Relaxed structures from a DFT study of these cases:
- a single Ir adatom on Mo(110)
- a 2-atom Ir cluster on Mo(110)
- a 3-atom Ir cluster on Mo(110)
- a 4-atom Ir cluster on Mo(110)
- a 5-atom Ir cluster on Mo(110)
- a 6-atom Ir cluster on Mo(110)

They can include metastable forms and reference structures, such as a clean host or a free molecule. Learned potentials proposed many of the starting structures, and made any amorphous part.

A slab (Ir4Mo96), relaxed in r2SCAN+rVV10 with the first 48 atoms held:
100
Lattice="10.8887 -7.6995 0 7.2591 10.266 0 0 0 25.2" pbc="T T F"
Mo 7.259 -5.133 2
Mo 9.981 -5.133 2
Mo 3.63 -2.566 2
Mo 6.352 -2.566 2
Mo 9.074 -2.566 2
Mo 11.796 -2.566 2
Mo 0 0 2
Mo 2.722 0 2
Mo 5.444 0 2
Mo 8.166 0 2
Mo 10.889 0 2
Mo 13.611 0 2
Mo 1.815 2.566 2
Mo 4.537 2.566 2
Mo 7.259 2.566 2
Mo 9.981 2.566 2
Mo 12.704 2.566 2
Mo 15.426 2.566 2
Mo 3.63 5.133 2
Mo 6.352 5.133 2
Mo 9.074 5.133 2
Mo 11.796 5.133 2
Mo 5.444 7.7 2
Mo 8.166 7.7 2
Mo 9.074 -6.416 4.223
Mo 5.444 -3.85 4.223
Mo 8.166 -3.85 4.223
Mo 10.889 -3.85 4.223
Mo 1.815 -1.283 4.223
Mo 4.537 -1.283 4.223
Mo 7.259 -1.283 4.223
Mo 9.981 -1.283 4.223
Mo 12.704 -1.283 4.223
Mo 0.907 1.283 4.223
Mo 3.63 1.283 4.223
Mo 6.352 1.283 4.223
Mo 9.074 1.283 4.223
Mo 11.796 1.283 4.223
Mo 14.518 1.283 4.223
Mo 2.722 3.85 4.223
Mo 5.444 3.85 4.223
Mo 8.166 3.85 4.223
Mo 10.889 3.85 4.223
Mo 13.611 3.85 4.223
Mo 4.537 6.416 4.223
Mo 7.259 6.416 4.223
Mo 9.981 6.416 4.223
Mo 6.352 8.983 4.223
Mo 11.816 -2.539 6.428
Mo 10.896 0.028 6.418
Mo 15.403 2.535 6.42
Mo 7.252 2.557 6.448
Mo 9.969 2.573 6.448
Mo 18.129 2.553 6.433
Mo 3.654 5.149 6.418
Mo 6.362 5.123 6.448
Mo 9.076 5.136 6.444
Mo 11.795 5.14 6.449
Mo 14.512 5.111 6.433
Mo 8.174 7.701 6.449
Mo 9.977 -5.139 6.467
Mo 3.637 -2.555 6.46
Mo 6.366 -2.574 6.475
Mo 9.072 -2.568 6.466
Mo 2.711 0.011 6.475
Mo 5.444 0 6.48
Mo 8.172 -0.01 6.468
Mo 13.61 -0.001 6.454
Mo 1.814 2.564 6.466
Mo 4.526 2.568 6.468
Mo 12.69 2.573 6.452
Mo 5.456 7.689 6.452
Mo 4.556 -1.256 8.592
Mo 10.026 -1.182 8.646
Mo 12.729 -1.247 8.558
Mo 6.344 1.273 8.584
Mo 9.049 1.306 8.597
Mo 11.775 1.31 8.565
Mo 14.504 1.263 8.556
Mo 16.226 3.699 8.613
Mo 5.474 3.834 8.598
Mo 2.803 3.926 8.646
Mo 8.168 3.852 8.577
Mo 10.873 3.858 8.588
Mo 13.563 3.85 8.581
Mo 4.569 6.405 8.565
Mo 7.272 6.404 8.588
Mo 9.989 6.426 8.577
Mo 12.704 6.412 8.59
Mo 6.368 8.938 8.581
Mo 9.07 8.982 8.59
Mo 11.727 -6.483 8.697
Mo 8.127 -3.937 8.697
Mo 10.947 -3.767 8.656
Mo 7.321 -1.361 8.691
Mo 3.535 1.316 8.691
Ir 9.879 -5.278 10.429
Ir 12.494 -4.797 10.46
Ir 9.46 -2.652 10.46
Ir 10.982 -3.717 12.112

A slab (Ir4Mo96), relaxed in RPBE with the first 48 atoms held:
100
Lattice="10.9981 -7.7769 0 7.3321 10.3691 0 0 0 25.4533" pbc="T T F"
Mo 7.332 -5.185 2.02
Mo 10.081 -5.185 2.02
Mo 3.667 -2.592 2.02
Mo 6.416 -2.592 2.02
Mo 9.165 -2.592 2.02
Mo 11.915 -2.592 2.02
Mo 0 0 2.02
Mo 2.749 0 2.02
Mo 5.499 0 2.02
Mo 8.248 0 2.02
Mo 10.998 0 2.02
Mo 13.748 0 2.02
Mo 1.833 2.592 2.02
Mo 4.583 2.592 2.02
Mo 7.332 2.592 2.02
Mo 10.081 2.592 2.02
Mo 12.832 2.592 2.02
Mo 15.581 2.592 2.02
Mo 3.667 5.185 2.02
Mo 6.416 5.185 2.02
Mo 9.165 5.185 2.02
Mo 11.915 5.185 2.02
Mo 5.499 7.777 2.02
Mo 8.248 7.777 2.02
Mo 9.165 -6.481 4.265
Mo 5.499 -3.889 4.265
Mo 8.248 -3.889 4.265
Mo 10.998 -3.889 4.265
Mo 1.833 -1.296 4.265
Mo 4.583 -1.296 4.265
Mo 7.332 -1.296 4.265
Mo 10.081 -1.296 4.265
Mo 12.832 -1.296 4.265
Mo 0.916 1.296 4.265
Mo 3.667 1.296 4.265
Mo 6.416 1.296 4.265
Mo 9.165 1.296 4.265
Mo 11.915 1.296 4.265
Mo 14.664 1.296 4.265
Mo 2.749 3.889 4.265
Mo 5.499 3.889 4.265
Mo 8.248 3.889 4.265
Mo 10.998 3.889 4.265
Mo 13.748 3.889 4.265
Mo 4.583 6.48 4.265
Mo 7.332 6.48 4.265
Mo 10.081 6.48 4.265
Mo 6.416 9.073 4.265
Mo 10.997 -7.769 6.52
Mo 7.32 -5.169 6.522
Mo 10.067 -5.167 6.535
Mo 6.413 -2.588 6.546
Mo 9.159 -2.57 6.539
Mo 11.921 -2.615 6.539
Mo 2.753 -0.043 6.488
Mo 8.245 0.039 6.504
Mo 11.013 -0.017 6.535
Mo 13.759 -0.016 6.522
Mo 16.506 0.037 6.478
Mo 1.837 2.553 6.504
Mo 7.328 2.635 6.488
Mo 10.082 2.585 6.52
Mo 12.835 2.57 6.512
Mo 15.577 2.615 6.512
Mo 11.906 5.148 6.478
Mo 3.668 5.181 6.546
Mo 6.416 5.224 6.482
Mo 9.163 5.18 6.506
Mo 10.998 7.738 6.482
Mo 8.251 7.781 6.507
Mo 5.499 0.006 6.556
Mo 4.583 2.587 6.556
Mo 0.928 1.272 8.646
Mo 9.153 1.32 8.646
Mo 17.405 1.323 8.646
Mo 8.239 3.923 8.642
Mo 11.006 3.861 8.646
Mo 10.08 6.44 8.636
Mo 7.333 6.521 8.638
Mo 9.174 9.038 8.643
Mo 9.147 -6.446 8.661
Mo 10.993 -3.89 8.675
Mo 4.535 -1.465 8.746
Mo 10.087 -1.294 8.675
Mo 15.622 -1.156 8.727
Mo 11.933 1.262 8.661
Mo 14.675 1.311 8.675
Mo 13.737 3.873 8.675
Mo 5.546 4.057 8.746
Mo 12.79 6.342 8.728
Mo 8.193 -3.816 8.767
Mo 12.887 -1.369 8.767
Mo 7.365 -1.157 8.775
Mo 3.631 1.115 8.771
Mo 6.451 1.478 8.771
Mo 2.717 3.75 8.775
Ir 6.369 -2.635 10.541
Ir 5.508 0.004 10.543
Ir 4.573 2.589 10.543
Ir 3.714 5.228 10.541

A slab (Ir4Mo96), relaxed in PBEsol with the first 48 atoms held:
100
Lattice="10.8412 -7.6659 0 7.2275 10.2212 0 0 0 25.0901" pbc="T T F"
Mo 7.227 -5.111 1.991
Mo 9.938 -5.111 1.991
Mo 3.614 -2.555 1.991
Mo 6.324 -2.555 1.991
Mo 9.034 -2.555 1.991
Mo 11.745 -2.555 1.991
Mo 0 0 1.991
Mo 2.71 0 1.991
Mo 5.42 0 1.991
Mo 8.13 0 1.991
Mo 10.841 0 1.991
Mo 13.552 0 1.991
Mo 1.807 2.555 1.991
Mo 4.517 2.555 1.991
Mo 7.227 2.555 1.991
Mo 9.937 2.555 1.991
Mo 12.649 2.555 1.991
Mo 15.359 2.555 1.991
Mo 3.614 5.111 1.991
Mo 6.324 5.111 1.991
Mo 9.035 5.111 1.991
Mo 11.745 5.111 1.991
Mo 5.42 7.666 1.991
Mo 8.13 7.666 1.991
Mo 9.034 -6.388 4.205
Mo 5.42 -3.833 4.205
Mo 8.13 -3.833 4.205
Mo 10.841 -3.833 4.205
Mo 1.807 -1.277 4.205
Mo 4.517 -1.277 4.205
Mo 7.227 -1.278 4.205
Mo 9.938 -1.278 4.205
Mo 12.649 -1.277 4.205
Mo 0.903 1.277 4.205
Mo 3.614 1.277 4.205
Mo 6.324 1.277 4.205
Mo 9.034 1.277 4.205
Mo 11.745 1.277 4.205
Mo 14.455 1.277 4.205
Mo 2.71 3.833 4.205
Mo 5.42 3.833 4.205
Mo 8.13 3.833 4.205
Mo 10.841 3.833 4.205
Mo 13.552 3.833 4.205
Mo 4.517 6.388 4.205
Mo 7.227 6.388 4.205
Mo 9.938 6.388 4.205
Mo 6.324 8.944 4.205
Mo 10.841 -7.658 6.423
Mo 7.218 -5.096 6.424
Mo 9.924 -5.093 6.438
Mo 11.75 -2.576 6.442
Mo 9.029 -2.535 6.442
Mo 2.713 -0.039 6.395
Mo 8.129 0.035 6.408
Mo 10.855 -0.017 6.438
Mo 13.561 -0.015 6.424
Mo 16.268 0.034 6.386
Mo 1.809 2.52 6.409
Mo 9.938 2.547 6.422
Mo 12.651 2.534 6.414
Mo 7.224 2.594 6.395
Mo 15.356 2.577 6.415
Mo 6.325 5.147 6.387
Mo 9.033 5.106 6.41
Mo 11.738 5.077 6.387
Mo 10.84 7.629 6.387
Mo 8.132 7.671 6.41
Mo 6.322 -2.551 6.451
Mo 5.421 0.006 6.46
Mo 4.517 2.55 6.46
Mo 3.616 5.106 6.451
Mo 9.016 -6.352 8.54
Mo 11.763 1.242 8.539
Mo 0.906 1.252 8.529
Mo 9.032 1.303 8.529
Mo 17.159 1.311 8.525
Mo 10.847 3.8 8.525
Mo 8.129 3.872 8.525
Mo 9.931 6.345 8.519
Mo 7.234 6.432 8.52
Mo 9.036 8.905 8.526
Mo 8.069 -3.758 8.641
Mo 10.83 -3.835 8.559
Mo 4.471 -1.467 8.617
Mo 12.709 -1.353 8.641
Mo 9.949 -1.276 8.559
Mo 7.262 -1.122 8.643
Mo 15.404 -1.122 8.602
Mo 3.578 1.076 8.639
Mo 14.462 1.301 8.554
Mo 6.36 1.479 8.639
Mo 2.676 3.678 8.644
Mo 13.545 3.809 8.554
Mo 5.467 4.022 8.617
Mo 12.603 6.233 8.603
Ir 6.269 -2.577 10.37
Ir 5.429 0.007 10.372
Ir 4.508 2.549 10.372
Ir 3.671 5.134 10.371

A slab (Ir4Mo96), relaxed in RPBE with the first 48 atoms held:
100
Lattice="10.9981 -7.7769 0 7.3321 10.3691 0 0 0 25.4533" pbc="T T F"
Mo 7.332 -5.185 2.02
Mo 10.081 -5.185 2.02
Mo 3.667 -2.592 2.02
Mo 6.416 -2.592 2.02
Mo 9.165 -2.592 2.02
Mo 11.915 -2.592 2.02
Mo 0 0 2.02
Mo 2.749 0 2.02
Mo 5.499 0 2.02
Mo 8.248 0 2.02
Mo 10.998 0 2.02
Mo 13.748 0 2.02
Mo 1.833 2.592 2.02
Mo 4.583 2.592 2.02
Mo 7.332 2.592 2.02
Mo 10.081 2.592 2.02
Mo 12.832 2.592 2.02
Mo 15.581 2.592 2.02
Mo 3.667 5.185 2.02
Mo 6.416 5.185 2.02
Mo 9.165 5.185 2.02
Mo 11.915 5.185 2.02
Mo 5.499 7.777 2.02
Mo 8.248 7.777 2.02
Mo 9.165 -6.481 4.265
Mo 5.499 -3.889 4.265
Mo 8.248 -3.889 4.265
Mo 10.998 -3.889 4.265
Mo 1.833 -1.296 4.265
Mo 4.583 -1.296 4.265
Mo 7.332 -1.296 4.265
Mo 10.081 -1.296 4.265
Mo 12.832 -1.296 4.265
Mo 0.916 1.296 4.265
Mo 3.667 1.296 4.265
Mo 6.416 1.296 4.265
Mo 9.165 1.296 4.265
Mo 11.915 1.296 4.265
Mo 14.664 1.296 4.265
Mo 2.749 3.889 4.265
Mo 5.499 3.889 4.265
Mo 8.248 3.889 4.265
Mo 10.998 3.889 4.265
Mo 13.748 3.889 4.265
Mo 4.583 6.48 4.265
Mo 7.332 6.48 4.265
Mo 10.081 6.48 4.265
Mo 6.416 9.073 4.265
Mo 10.077 -5.191 6.537
Mo 12.828 -5.185 6.535
Mo 3.675 -2.58 6.527
Mo 6.434 -2.601 6.542
Mo 9.166 -2.595 6.535
Mo 11.935 -2.564 6.494
Mo 2.736 0.014 6.542
Mo 5.499 -0.001 6.547
Mo 8.255 -0.012 6.535
Mo 11.006 0.029 6.481
Mo 13.746 -0.002 6.516
Mo 4.569 2.595 6.535
Mo 7.324 2.581 6.514
Mo 10.068 2.599 6.512
Mo 12.817 2.599 6.515
Mo 15.557 2.559 6.48
Mo 18.309 2.58 6.497
Mo 3.69 5.201 6.481
Mo 6.426 5.174 6.513
Mo 9.168 5.189 6.508
Mo 11.914 5.192 6.513
Mo 14.659 5.161 6.497
Mo 5.511 7.766 6.515
Mo 8.256 7.779 6.513
Mo 12.858 -1.259 8.634
Mo 11.894 1.322 8.64
Mo 14.649 1.275 8.63
Mo 4.614 6.47 8.64
Mo 4.602 -1.269 8.668
Mo 10.127 -1.195 8.733
Mo 6.408 1.286 8.66
Mo 9.142 1.319 8.674
Mo 16.386 3.732 8.695
Mo 5.528 3.875 8.674
Mo 8.25 3.891 8.656
Mo 10.982 3.897 8.664
Mo 13.7 3.887 8.656
Mo 2.829 3.965 8.733
Mo 7.346 6.469 8.664
Mo 10.089 6.49 8.654
Mo 12.836 6.474 8.667
Mo 6.43 9.028 8.657
Mo 9.158 9.075 8.667
Mo 11.84 -6.542 8.787
Mo 8.215 -3.98 8.787
Mo 11.061 -3.799 8.753
Mo 7.398 -1.379 8.771
Mo 3.566 1.331 8.771
Ir 9.973 -5.338 10.533
Ir 12.626 -4.844 10.577
Ir 9.555 -2.672 10.578
Ir 11.077 -3.777 12.268

A slab (Ir4Mo96), relaxed in PBEsol with the first 48 atoms held:
100
Lattice="10.8412 -7.6659 0 7.2275 10.2212 0 0 0 25.0901" pbc="T T F"
Mo 7.227 -5.111 1.991
Mo 9.938 -5.111 1.991
Mo 3.614 -2.555 1.991
Mo 6.324 -2.555 1.991
Mo 9.034 -2.555 1.991
Mo 11.745 -2.555 1.991
Mo 0 0 1.991
Mo 2.71 0 1.991
Mo 5.42 0 1.991
Mo 8.13 0 1.991
Mo 10.841 0 1.991
Mo 13.552 0 1.991
Mo 1.807 2.555 1.991
Mo 4.517 2.555 1.991
Mo 7.227 2.555 1.991
Mo 9.937 2.555 1.991
Mo 12.649 2.555 1.991
Mo 15.359 2.555 1.991
Mo 3.614 5.111 1.991
Mo 6.324 5.111 1.991
Mo 9.035 5.111 1.991
Mo 11.745 5.111 1.991
Mo 5.42 7.666 1.991
Mo 8.13 7.666 1.991
Mo 9.034 -6.388 4.205
Mo 5.42 -3.833 4.205
Mo 8.13 -3.833 4.205
Mo 10.841 -3.833 4.205
Mo 1.807 -1.277 4.205
Mo 4.517 -1.277 4.205
Mo 7.227 -1.278 4.205
Mo 9.938 -1.278 4.205
Mo 12.649 -1.277 4.205
Mo 0.903 1.277 4.205
Mo 3.614 1.277 4.205
Mo 6.324 1.277 4.205
Mo 9.034 1.277 4.205
Mo 11.745 1.277 4.205
Mo 14.455 1.277 4.205
Mo 2.71 3.833 4.205
Mo 5.42 3.833 4.205
Mo 8.13 3.833 4.205
Mo 10.841 3.833 4.205
Mo 13.552 3.833 4.205
Mo 4.517 6.388 4.205
Mo 7.227 6.388 4.205
Mo 9.938 6.388 4.205
Mo 6.324 8.944 4.205
Mo 9.933 -5.117 6.445
Mo 12.645 -5.112 6.444
Mo 6.341 -2.561 6.446
Mo 9.034 -2.559 6.443
Mo 3.623 -2.542 6.428
Mo 11.764 -2.528 6.396
Mo 2.699 0.014 6.446
Mo 5.42 -0.001 6.448
Mo 8.135 -0.011 6.439
Mo 10.847 0.026 6.386
Mo 13.55 -0.001 6.418
Mo 7.22 2.544 6.415
Mo 15.337 2.526 6.386
Mo 18.051 2.543 6.4
Mo 4.505 2.555 6.438
Mo 9.924 2.561 6.415
Mo 12.635 2.562 6.418
Mo 3.636 5.125 6.386
Mo 6.334 5.1 6.416
Mo 9.037 5.115 6.41
Mo 11.745 5.119 6.416
Mo 14.45 5.09 6.4
Mo 5.432 7.656 6.418
Mo 8.139 7.669 6.416
Mo 4.536 -1.251 8.547
Mo 12.678 -1.236 8.517
Mo 6.315 1.266 8.537
Mo 11.724 1.306 8.519
Mo 14.438 1.254 8.509
Mo 8.132 3.834 8.532
Mo 10.825 3.843 8.54
Mo 13.499 3.83 8.536
Mo 4.551 6.378 8.519
Mo 7.243 6.377 8.54
Mo 9.945 6.398 8.53
Mo 12.647 6.383 8.547
Mo 6.338 8.893 8.537
Mo 9.03 8.941 8.547
Mo 10.91 -3.735 8.622
Mo 7.298 -1.36 8.649
Mo 9.989 -1.163 8.601
Mo 3.513 1.317 8.65
Mo 9.011 1.306 8.552
Mo 16.144 3.666 8.567
Mo 5.455 3.82 8.553
Mo 2.801 3.92 8.601
Mo 11.659 -6.458 8.655
Mo 8.094 -3.937 8.655
Ir 9.837 -5.252 10.374
Ir 12.447 -4.782 10.41
Ir 9.411 -2.635 10.411
Ir 10.928 -3.711 12.063

A slab (Ir5Mo96), relaxed in r2SCAN+rVV10 with the first 48 atoms held:
101
Lattice="10.8887 -7.6995 0 7.2591 10.266 0 0 0 25.2" pbc="T T F"
Mo 7.259 -5.133 2
Mo 9.981 -5.133 2
Mo 3.63 -2.566 2
Mo 6.352 -2.566 2
Mo 9.074 -2.566 2
Mo 11.796 -2.566 2
Mo 0 0 2
Mo 2.722 0 2
Mo 5.444 0 2
Mo 8.166 0 2
Mo 10.889 0 2
Mo 13.611 0 2
Mo 1.815 2.566 2
Mo 4.537 2.566 2
Mo 7.259 2.566 2
Mo 9.981 2.566 2
Mo 12.704 2.566 2
Mo 15.426 2.566 2
Mo 3.63 5.133 2
Mo 6.352 5.133 2
Mo 9.074 5.133 2
Mo 11.796 5.133 2
Mo 5.444 7.7 2
Mo 8.166 7.7 2
Mo 9.074 -6.416 4.223
Mo 5.444 -3.85 4.223
Mo 8.166 -3.85 4.223
Mo 10.889 -3.85 4.223
Mo 1.815 -1.283 4.223
Mo 4.537 -1.283 4.223
Mo 7.259 -1.283 4.223
Mo 9.981 -1.283 4.223
Mo 12.704 -1.283 4.223
Mo 0.907 1.283 4.223
Mo 3.63 1.283 4.223
Mo 6.352 1.283 4.223
Mo 9.074 1.283 4.223
Mo 11.796 1.283 4.223
Mo 14.518 1.283 4.223
Mo 2.722 3.85 4.223
Mo 5.444 3.85 4.223
Mo 8.166 3.85 4.223
Mo 10.889 3.85 4.223
Mo 13.611 3.85 4.223
Mo 4.537 6.416 4.223
Mo 7.259 6.416 4.223
Mo 9.981 6.416 4.223
Mo 6.352 8.983 4.223
Mo 12.713 -5.091 6.419
Mo 9.064 -2.608 6.419
Mo 3.624 -2.527 6.423
Mo 2.727 0.039 6.416
Mo 5.444 0 6.444
Mo 8.162 -0.039 6.417
Mo 7.265 2.527 6.423
Mo 12.709 2.603 6.44
Mo 6.353 5.09 6.437
Mo 11.795 5.176 6.437
Mo 5.439 7.663 6.44
Mo 9.994 -5.154 6.455
Mo 6.349 -2.572 6.452
Mo 14.506 -2.552 6.466
Mo 11.784 -2.546 6.454
Mo 10.882 0.008 6.466
Mo 13.598 0.021 6.47
Mo 15.439 2.546 6.47
Mo 4.539 2.572 6.452
Mo 9.983 2.573 6.483
Mo 9.074 5.133 6.488
Mo 14.53 5.119 6.466
Mo 8.164 7.693 6.483
Mo 7.266 10.258 6.466
Mo 11.858 -6.287 8.629
Mo 8.184 -3.897 8.569
Mo 5.431 -3.815 8.574
Mo 10.889 -3.85 8.612
Mo 13.593 -3.803 8.569
Mo 9.919 -1.412 8.627
Mo 7.244 -1.318 8.565
Mo 15.407 -1.297 8.58
Mo 4.518 -1.242 8.569
Mo 6.37 1.242 8.57
Mo 3.645 1.318 8.564
Mo 14.518 1.283 8.603
Mo 5.457 3.815 8.574
Mo 13.63 3.864 8.58
Mo 12.646 -1.204 8.681
Mo 1.861 -1.123 8.658
Mo 9.027 1.123 8.659
Mo 11.823 1.425 8.68
Mo 8.154 3.668 8.689
Mo 16.39 3.77 8.681
Mo 10.936 4.024 8.682
Mo 7.212 6.243 8.682
Mo 9.993 6.598 8.689
Mo 6.325 8.841 8.68
Ir 10.838 -0.055 10.426
Ir 0.051 0.054 10.426
Ir 10.014 2.559 10.432
Ir 9.074 5.133 10.447
Ir 8.134 7.707 10.432

A slab (Ir5Mo96), relaxed in r2SCAN+rVV10 with the first 48 atoms held:
101
Lattice="10.8887 -7.6995 0 7.2591 10.266 0 0 0 25.2" pbc="T T F"
Mo 7.259 -5.133 2
Mo 9.981 -5.133 2
Mo 3.63 -2.566 2
Mo 6.352 -2.566 2
Mo 9.074 -2.566 2
Mo 11.796 -2.566 2
Mo 0 0 2
Mo 2.722 0 2
Mo 5.444 0 2
Mo 8.166 0 2
Mo 10.889 0 2
Mo 13.611 0 2
Mo 1.815 2.566 2
Mo 4.537 2.566 2
Mo 7.259 2.566 2
Mo 9.981 2.566 2
Mo 12.704 2.566 2
Mo 15.426 2.566 2
Mo 3.63 5.133 2
Mo 6.352 5.133 2
Mo 9.074 5.133 2
Mo 11.796 5.133 2
Mo 5.444 7.7 2
Mo 8.166 7.7 2
Mo 9.074 -6.416 4.223
Mo 5.444 -3.85 4.223
Mo 8.166 -3.85 4.223
Mo 10.889 -3.85 4.223
Mo 1.815 -1.283 4.223
Mo 4.537 -1.283 4.223
Mo 7.259 -1.283 4.223
Mo 9.981 -1.283 4.223
Mo 12.704 -1.283 4.223
Mo 0.907 1.283 4.223
Mo 3.63 1.283 4.223
Mo 6.352 1.283 4.223
Mo 9.074 1.283 4.223
Mo 11.796 1.283 4.223
Mo 14.518 1.283 4.223
Mo 2.722 3.85 4.223
Mo 5.444 3.85 4.223
Mo 8.166 3.85 4.223
Mo 10.889 3.85 4.223
Mo 13.611 3.85 4.223
Mo 4.537 6.416 4.223
Mo 7.259 6.416 4.223
Mo 9.981 6.416 4.223
Mo 6.352 8.983 4.223
Mo 11.785 -2.565 6.445
Mo 14.501 -2.554 6.444
Mo 2.739 0.024 6.44
Mo 5.458 0.024 6.423
Mo 8.172 -0.01 6.445
Mo 10.889 0 6.439
Mo 13.605 0.01 6.445
Mo 1.832 2.587 6.422
Mo 4.553 2.59 6.413
Mo 7.277 2.554 6.444
Mo 9.992 2.565 6.445
Mo 6.335 5.11 6.413
Mo 9.056 5.112 6.422
Mo 5.43 7.676 6.422
Mo 8.15 7.676 6.44
Mo 7.259 -5.133 6.497
Mo 9.993 -5.148 6.471
Mo 3.628 -2.565 6.49
Mo 6.334 -2.56 6.471
Mo 9.064 -2.58 6.456
Mo 0.002 -0.001 6.49
Mo 12.713 2.58 6.456
Mo 15.443 2.56 6.471
Mo 11.784 5.147 6.471
Mo 5.444 3.85 8.529
Mo 8.149 -3.875 8.587
Mo 10.88 -3.844 8.592
Mo 13.59 -3.798 8.578
Mo 7.268 -1.289 8.592
Mo 9.975 -1.292 8.569
Mo 12.68 -1.267 8.588
Mo 15.37 -1.281 8.578
Mo 6.407 1.281 8.578
Mo 9.098 1.266 8.588
Mo 11.802 1.291 8.57
Mo 14.509 1.289 8.592
Mo 3.731 1.427 8.587
Mo 8.187 3.798 8.578
Mo 10.897 3.843 8.592
Mo 13.628 3.874 8.587
Mo 7.157 6.273 8.587
Mo 9.21 -6.513 8.748
Mo 11.874 -6.293 8.683
Mo 5.308 -3.754 8.748
Mo 1.815 -1.283 8.698
Mo 4.627 -1.169 8.683
Mo 17.15 1.169 8.683
Mo 9.903 6.292 8.683
Ir 3.429 -2.425 10.485
Ir 0.2 -0.142 10.485
Ir 2.85 0.181 10.464
Ir 8.038 7.518 10.464
Ir 1.815 -1.284 12.244

A slab (Ir5Mo96, net moment 0.3 μB), relaxed in r2SCAN+rVV10 with the first 48 atoms held:
101
Lattice="10.8887 -7.6995 0 7.2591 10.266 0 0 0 25.2" pbc="T T F"
Mo 7.259 -5.133 2
Mo 9.981 -5.133 2
Mo 3.63 -2.566 2
Mo 6.352 -2.566 2
Mo 9.074 -2.566 2
Mo 11.796 -2.566 2
Mo 0 0 2
Mo 2.722 0 2
Mo 5.444 0 2
Mo 8.166 0 2
Mo 10.889 0 2
Mo 13.611 0 2
Mo 1.815 2.566 2
Mo 4.537 2.566 2
Mo 7.259 2.566 2
Mo 9.981 2.566 2
Mo 12.704 2.566 2
Mo 15.426 2.566 2
Mo 3.63 5.133 2
Mo 6.352 5.133 2
Mo 9.074 5.133 2
Mo 11.796 5.133 2
Mo 5.444 7.7 2
Mo 8.166 7.7 2
Mo 9.074 -6.416 4.223
Mo 5.444 -3.85 4.223
Mo 8.166 -3.85 4.223
Mo 10.889 -3.85 4.223
Mo 1.815 -1.283 4.223
Mo 4.537 -1.283 4.223
Mo 7.259 -1.283 4.223
Mo 9.981 -1.283 4.223
Mo 12.704 -1.283 4.223
Mo 0.907 1.283 4.223
Mo 3.63 1.283 4.223
Mo 6.352 1.283 4.223
Mo 9.074 1.283 4.223
Mo 11.796 1.283 4.223
Mo 14.518 1.283 4.223
Mo 2.722 3.85 4.223
Mo 5.444 3.85 4.223
Mo 8.166 3.85 4.223
Mo 10.889 3.85 4.223
Mo 13.611 3.85 4.223
Mo 4.537 6.416 4.223
Mo 7.259 6.416 4.223
Mo 9.981 6.416 4.223
Mo 6.352 8.983 4.223
Mo 10.001 -5.12 6.441
Mo 9.085 -2.551 6.424
Mo 14.507 -2.579 6.426
Mo 0.021 0.025 6.433
Mo 8.165 0 6.446
Mo 16.307 -0.014 6.441
Mo 12.705 2.534 6.434
Mo 1.834 2.591 6.424
Mo 7.26 2.564 6.444
Mo 9.066 5.14 6.444
Mo 10.873 7.706 6.439
Mo 7.272 -5.143 6.478
Mo 6.361 -2.576 6.46
Mo 11.795 -2.552 6.455
Mo 2.733 0.011 6.455
Mo 5.445 -0.016 6.45
Mo 10.888 0.006 6.457
Mo 13.62 -0.01 6.459
Mo 4.546 2.557 6.456
Mo 9.976 2.566 6.453
Mo 15.423 2.571 6.517
Mo 6.341 5.122 6.453
Mo 11.781 5.132 6.451
Mo 8.168 7.697 6.453
Mo 2.739 3.854 8.542
Mo 10.893 -3.813 8.578
Mo 4.526 -1.298 8.601
Mo 7.25 -1.297 8.591
Mo 9.954 -1.283 8.581
Mo 12.683 -1.275 8.583
Mo 3.67 1.271 8.601
Mo 6.366 1.259 8.586
Mo 9.057 1.271 8.58
Mo 11.81 1.286 8.564
Mo 1.008 1.375 8.625
Mo 5.459 3.817 8.588
Mo 10.85 3.837 8.571
Mo 13.515 3.806 8.633
Mo 8.15 3.851 8.589
Mo 4.482 6.332 8.631
Mo 9.95 6.424 8.606
Mo 12.59 6.426 8.633
Mo 6.396 8.951 8.599
Mo 8.233 -3.85 8.665
Mo 1.839 -1.288 8.674
Mo 7.239 6.374 8.655
Mo 9.224 -6.43 8.753
Mo 14.523 1.3 8.785
Ir 0.207 -0.046 10.43
Ir 5.499 7.567 10.421
Ir 6.842 -4.668 10.455
Ir 15.032 3.237 10.61
Ir 16.486 1.824 11.911
